Relaxed structures: P-3m1 Pd3P2S8(0001) on Pnma SrZnO2(100)

2 cells of Pd3P2S8(0001) on 2 of SrZnO2(100), with [11-20] along [010]; the film is strained by −2.9% and −4.8% in the plane and +3.0% along its normal. The learned potential PET-MAD placed the film on the substrate, for up to three pairs of terminations. DFT then relaxed up to 6 Å on each side of the interface, with the rest of the substrate held and the rest of the film rigid, and the same atoms of each slab alone.

The interface (56 O, 12 P, 18 Pd, 48 S, 28 Sr and 28 Zn atoms), relaxed in r2SCAN+rVV10:
190
Lattice="6.6658 0 0 0 11.318 0 0 0 60.48" pbc="T T F"
O 0.835 5.927 7.51
O 4.168 5.927 7.51
Zn 2.503 6.968 7.603
Zn 5.836 6.968 7.603
Sr 2.502 4.058 8.171
Sr 5.835 4.058 8.171
O 2.496 8.292 8.876
O 5.829 8.292 8.876
O 0.835 2.784 9.277
O 4.168 2.784 9.277
Zn 2.501 9.787 10.067
Zn 5.834 9.787 10.067
Sr 0.833 7.146 10.306
Sr 4.165 7.146 10.306
O 2.5 5.163 10.445
O 5.833 5.163 10.445
O 0.834 10.802 10.497
O 4.167 10.802 10.497
Sr 2.5 1.43 10.755
Sr 5.833 1.43 10.755
Zn 0.834 4.127 10.777
Zn 4.167 4.127 10.777
O 2.498 8.424 11.69
O 5.83 8.424 11.69
O 0.832 2.89 12.233
O 4.165 2.89 12.233
Sr 0.833 9.835 13.014
Sr 4.165 9.835 13.014
Zn 2.5 7.133 13.127
Zn 5.833 7.133 13.127
O 2.5 0.456 13.333
O 5.833 0.456 13.333
O 0.833 6.115 13.447
O 4.166 6.115 13.447
Zn 0.833 1.474 13.653
Zn 4.166 1.474 13.653
Sr 2.5 4.171 13.726
Sr 5.833 4.171 13.726
O 2.5 8.575 14.548
O 5.833 8.575 14.548
O 0.833 2.743 15.127
O 4.166 2.743 15.127
Sr 0.833 7.147 15.95
Sr 4.166 7.147 15.95
Zn 2.5 9.844 16.022
Zn 5.833 9.844 16.022
O 2.5 5.202 16.228
O 5.833 5.202 16.228
O 0.833 10.861 16.342
O 4.166 10.861 16.342
Zn 0.833 4.185 16.549
Zn 4.166 4.185 16.549
Sr 2.5 1.488 16.621
Sr 5.833 1.488 16.621
O 2.5 8.402 17.443
O 5.833 8.402 17.443
O 0.833 2.916 18.023
O 4.166 2.916 18.023
Sr 0.833 9.83 18.845
Sr 4.166 9.83 18.845
Zn 2.5 7.133 18.918
Zn 5.833 7.133 18.918
O 2.5 0.456 19.124
O 5.833 0.456 19.124
O 0.833 6.115 19.238
O 4.166 6.115 19.238
Zn 0.833 1.474 19.444
Zn 4.166 1.474 19.444
Sr 2.5 4.171 19.517
Sr 5.833 4.171 19.517
O 2.5 8.575 20.339
O 5.833 8.575 20.339
O 0.833 2.743 20.918
O 4.166 2.743 20.918
Sr 0.833 7.147 21.741
Sr 4.166 7.147 21.741
Zn 2.5 9.844 21.813
Zn 5.833 9.844 21.813
O 2.5 5.202 22.019
O 5.833 5.202 22.019
O 0.833 10.861 22.134
O 4.166 10.861 22.134
Zn 0.832 4.168 22.307
Zn 4.167 4.168 22.307
Sr 2.5 1.47 22.451
Sr 5.833 1.469 22.452
O 2.5 8.433 23.229
O 5.833 8.433 23.22
O 0.832 2.892 23.768
O 4.168 2.892 23.767
Zn 2.5 7.189 24.689
Zn 5.833 7.183 24.672
Sr 0.834 9.877 24.703
Sr 4.166 9.877 24.703
O 2.5 0.518 24.957
O 5.833 0.521 24.961
O 0.83 6.148 24.986
O 4.17 6.148 24.987
Sr 2.5 4.203 25.137
Sr 5.833 4.186 25.155
Zn 0.836 1.535 25.383
Zn 4.164 1.535 25.382
O 5.833 8.535 26.144
O 2.5 8.53 26.173
O 0.847 3.026 26.575
O 4.153 3.026 26.574
Sr 0.83 7.251 27.295
Sr 4.171 7.252 27.296
O 2.5 5.432 27.843
Zn 0.851 4.316 27.909
Zn 4.15 4.315 27.91
O 5.833 5.322 27.938
S 2.509 2.628 29.264
S 5.839 9.082 29.261
P 2.51 2.937 31.159
P 5.842 8.827 31.175
S 4.084 3.95 32.154
S 0.936 3.95 32.155
S 5.843 6.951 32.152
S 0.775 9.68 32.222
S 4.244 9.68 32.224
S 2.51 1.208 32.347
Pd 2.511 4.954 33.597
Pd 0.845 7.796 33.616
Pd 4.175 7.795 33.617
Pd 0.839 2.138 33.672
Pd 4.181 2.138 33.671
Pd 5.843 10.637 33.67
S 0.936 5.936 35.038
S 4.085 5.936 35.039
S 2.51 8.663 35.019
S 0.763 0.286 35.096
S 4.257 0.286 35.096
S 5.843 3.028 35.065
P 5.843 1.202 36.132
P 2.51 6.861 36.132
S 2.512 3.049 36.72
S 5.845 8.708 36.72
S 5.841 1.213 38.041
S 2.508 6.872 38.041
P 2.511 3.064 38.628
P 5.843 8.723 38.628
S 2.509 1.247 39.716
S 0.93 3.987 39.686
S 4.093 3.985 39.686
S 5.842 6.906 39.716
S 0.759 9.644 39.686
S 4.263 9.646 39.686
Pd 0.843 2.13 41.115
Pd 4.176 2.129 41.115
Pd 2.511 4.959 41.116
Pd 0.843 7.788 41.115
Pd 4.176 7.789 41.115
Pd 5.844 10.618 41.116
S 0.753 0.275 42.55
S 4.267 0.273 42.548
S 5.84 3.017 42.511
S 0.934 5.932 42.548
S 4.086 5.934 42.55
S 2.508 8.676 42.511
P 5.843 1.202 43.609
P 2.51 6.861 43.609
S 2.512 3.049 44.196
S 5.845 8.708 44.196
S 5.841 1.213 45.517
S 2.508 6.872 45.517
P 2.511 3.064 46.105
P 5.843 8.723 46.105
S 2.51 1.248 47.189
S 0.926 3.988 47.162
S 4.094 3.987 47.164
S 5.843 6.907 47.189
S 0.761 9.646 47.164
S 4.259 9.647 47.162
Pd 0.843 2.129 48.578
Pd 4.173 2.128 48.578
Pd 2.509 4.962 48.585
Pd 0.84 7.787 48.578
Pd 4.176 7.788 48.578
Pd 5.841 10.621 48.585
S 0.756 0.28 50.013
S 4.259 0.279 50.01
S 5.841 3.01 49.959
S 0.926 5.938 50.01
S 4.089 5.939 50.013
S 2.508 8.669 49.959
P 5.84 1.206 51.075
P 2.507 6.865 51.075
S 5.833 1.252 52.972
S 2.5 6.911 52.972

The strained slab of P-3m1 Pd3P2S8(0001) alone (12 P, 18 Pd and 48 S atoms), relaxed in r2SCAN+rVV10:
78
Lattice="6.6658 0 0 0 11.318 0 0 0 38.4" pbc="T T F"
S 2.509 3.042 7.335
S 5.842 8.702 7.335
P 2.51 3.075 9.226
P 5.843 8.734 9.226
S 2.511 1.274 10.344
S 0.934 4 10.296
S 4.089 3.999 10.295
S 5.844 6.933 10.344
S 0.756 9.658 10.295
S 4.266 9.659 10.296
Pd 0.847 2.153 11.732
Pd 4.176 2.153 11.732
Pd 2.512 4.976 11.727
Pd 0.843 7.812 11.732
Pd 4.18 7.812 11.732
Pd 5.845 10.635 11.727
S 5.845 3.029 13.126
S 2.512 8.688 13.126
S 0.761 0.295 13.154
S 4.263 0.295 13.154
S 0.93 5.954 13.154
S 4.094 5.954 13.154
P 5.845 1.216 14.214
P 2.512 6.875 14.214
S 2.514 3.062 14.801
S 5.847 8.721 14.801
S 5.844 1.226 16.122
S 2.511 6.885 16.122
P 2.513 3.077 16.71
P 5.846 8.736 16.71
S 2.512 1.26 17.797
S 0.932 4.001 17.767
S 4.095 3.998 17.767
S 5.845 6.919 17.797
S 0.762 9.657 17.767
S 4.265 9.66 17.767
Pd 0.845 2.143 19.197
Pd 4.178 2.142 19.196
Pd 2.514 4.973 19.198
Pd 0.845 7.801 19.196
Pd 4.178 7.802 19.197
Pd 5.846 10.632 19.198
S 0.756 0.288 20.631
S 4.269 0.286 20.63
S 5.843 3.03 20.592
S 0.936 5.945 20.63
S 4.088 5.947 20.631
S 2.51 8.689 20.592
P 5.845 1.216 21.69
P 2.512 6.875 21.69
S 2.514 3.062 22.278
S 5.847 8.721 22.278
S 5.844 1.226 23.599
S 2.511 6.885 23.599
P 2.513 3.077 24.186
P 5.846 8.736 24.186
S 0.929 4.001 25.243
S 4.096 4 25.245
S 0.763 9.659 25.245
S 4.262 9.66 25.243
S 2.512 1.261 25.27
S 5.845 6.92 25.27
Pd 0.846 2.142 26.659
Pd 4.175 2.142 26.659
Pd 2.511 4.975 26.666
Pd 0.842 7.801 26.659
Pd 4.179 7.801 26.659
Pd 5.844 10.634 26.666
S 5.844 3.023 28.041
S 2.511 8.682 28.041
S 0.758 0.293 28.094
S 4.261 0.292 28.091
S 0.928 5.951 28.091
S 4.091 5.952 28.094
P 5.842 1.22 29.156
P 2.51 6.879 29.156
S 5.835 1.265 31.054
S 2.502 6.924 31.054

The interface (56 O, 12 P, 18 Pd, 48 S, 28 Sr and 28 Zn atoms), relaxed in r2SCAN+rVV10:
190
Lattice="6.6658 0 0 0 11.318 0 0 0 60.48" pbc="T T F"
O 2.501 0.58 7.473
O 5.834 0.58 7.473
Sr 0.835 10.023 7.696
Sr 4.168 10.023 7.696
Zn 0.835 1.593 7.857
Zn 4.168 1.593 7.857
O 2.501 8.606 8.652
O 5.833 8.606 8.652
O 0.831 2.663 9.33
O 4.163 2.663 9.33
Sr 0.831 7.117 10.076
Sr 4.164 7.117 10.076
Zn 2.5 9.799 10.226
Zn 5.833 9.799 10.226
O 0.833 10.814 10.303
O 4.166 10.814 10.303
Zn 0.834 4.197 10.516
Zn 4.167 4.197 10.516
O 2.499 5.306 10.482
O 5.832 5.306 10.482
Sr 2.499 1.556 10.734
Sr 5.832 1.556 10.734
O 2.496 8.426 11.591
O 5.829 8.426 11.591
O 0.832 2.927 12.135
O 4.165 2.927 12.135
Zn 2.5 7.133 13.017
Zn 5.833 7.133 13.017
Sr 0.832 9.834 12.997
Sr 4.165 9.834 12.997
O 2.5 0.456 13.224
O 5.833 0.456 13.224
O 0.833 6.115 13.338
O 4.166 6.115 13.338
Zn 0.833 1.474 13.544
Zn 4.166 1.474 13.544
Sr 2.5 4.171 13.616
Sr 5.833 4.171 13.616
O 2.5 8.575 14.439
O 5.833 8.575 14.439
O 0.833 2.743 15.018
O 4.166 2.743 15.018
Sr 0.833 7.147 15.841
Sr 4.166 7.147 15.841
Zn 2.5 9.844 15.913
Zn 5.833 9.844 15.913
O 2.5 5.202 16.119
O 5.833 5.202 16.119
O 0.833 10.861 16.233
O 4.166 10.861 16.233
Zn 0.833 4.185 16.439
Zn 4.166 4.185 16.439
Sr 2.5 1.488 16.512
Sr 5.833 1.488 16.512
O 2.5 8.402 17.334
O 5.833 8.402 17.334
O 0.833 2.916 17.914
O 4.166 2.916 17.914
Sr 0.833 9.83 18.736
Sr 4.166 9.83 18.736
Zn 2.5 7.133 18.808
Zn 5.833 7.133 18.808
O 2.5 0.456 19.015
O 5.833 0.456 19.015
O 0.833 6.115 19.129
O 4.166 6.115 19.129
Zn 0.833 1.474 19.335
Zn 4.166 1.474 19.335
Sr 2.5 4.171 19.407
Sr 5.833 4.171 19.407
O 2.5 8.575 20.23
O 5.833 8.575 20.23
O 0.833 2.743 20.809
O 4.166 2.743 20.809
Sr 0.833 7.147 21.632
Sr 4.166 7.147 21.632
Zn 2.5 9.844 21.704
Zn 5.833 9.844 21.704
O 2.5 5.202 21.91
O 5.833 5.202 21.91
O 0.833 10.861 22.024
O 4.166 10.861 22.024
Sr 2.5 1.493 22.244
Sr 5.835 1.494 22.247
Zn 0.834 4.222 22.209
Zn 4.166 4.224 22.204
O 2.501 8.402 23.123
O 5.833 8.401 23.122
O 0.834 2.929 23.646
O 4.169 2.931 23.635
Sr 0.837 9.818 24.506
Sr 4.168 9.807 24.505
Zn 5.836 7.157 24.746
O 0.836 6.065 24.758
O 4.168 6.066 24.759
Zn 2.501 7.161 24.752
O 2.505 0.508 24.86
O 5.837 0.517 24.882
Zn 0.847 1.538 25.008
Zn 4.164 1.533 24.981
Sr 2.502 4.215 25.122
Sr 5.837 4.213 25.123
O 2.497 8.695 25.934
O 5.841 8.687 25.932
O 4.165 2.752 26.514
O 0.852 2.746 26.56
Zn 2.504 9.766 27.426
Zn 5.847 9.78 27.396
Sr 5.84 1.356 27.535
Sr 2.519 1.382 27.591
O 0.837 10.847 27.681
O 4.173 10.764 27.764
S 4.33 3.278 29.346
S 1.2 8.161 29.285
P 1.176 8.477 31.171
P 4.427 3.053 31.266
S 4.462 1.171 32.215
S 2.739 9.483 32.189
S 6.257 9.485 32.169
S 2.847 3.906 32.327
S 6.056 3.906 32.262
S 1.15 6.752 32.374
Pd 1.155 10.481 33.632
Pd 2.797 2.007 33.691
Pd 6.143 2.018 33.666
Pd 4.473 4.865 33.732
Pd 2.82 7.675 33.711
Pd 6.149 7.682 33.701
S 2.716 0.14 35.097
S 6.245 0.149 35.072
S 1.135 2.883 35.083
S 6.071 5.836 35.139
S 4.485 8.563 35.102
S 2.887 5.831 35.153
P 1.145 1.079 36.182
P 4.478 6.738 36.182
S 4.48 2.926 36.769
S 1.147 8.585 36.769
S 1.144 1.089 38.09
S 4.477 6.748 38.09
P 4.479 2.941 38.678
P 1.146 8.6 38.678
S 2.899 3.864 39.735
S 6.061 3.861 39.735
S 2.728 9.52 39.735
S 6.232 9.523 39.735
S 4.478 1.124 39.765
S 1.145 6.783 39.765
Pd 2.812 2.007 41.165
Pd 6.144 2.005 41.165
Pd 4.48 4.836 41.166
Pd 2.812 7.664 41.165
Pd 6.144 7.666 41.165
Pd 1.147 10.495 41.166
S 6.235 0.149 42.598
S 2.722 0.152 42.599
S 1.143 2.894 42.56
S 2.902 5.808 42.598
S 6.055 5.811 42.599
S 4.476 8.553 42.56
P 1.145 1.079 43.658
P 4.478 6.738 43.658
S 4.48 2.926 44.246
S 1.147 8.585 44.246
S 1.144 1.089 45.566
S 4.477 6.748 45.566
P 4.479 2.941 46.154
P 1.146 8.6 46.154
S 4.478 1.125 47.238
S 2.895 3.865 47.211
S 6.062 3.863 47.213
S 1.145 6.784 47.238
S 2.729 9.522 47.213
S 6.228 9.524 47.211
Pd 2.812 2.005 48.627
Pd 6.141 2.005 48.628
Pd 4.477 4.839 48.634
Pd 2.809 7.664 48.628
Pd 6.145 7.664 48.627
Pd 1.144 10.498 48.634
S 1.144 2.887 50.009
S 4.477 8.546 50.009
S 2.724 0.156 50.062
S 6.227 0.156 50.059
S 2.894 5.815 50.059
S 6.057 5.815 50.062
P 1.143 1.083 51.124
P 4.476 6.742 51.124
S 1.135 1.129 53.022
S 4.468 6.788 53.022
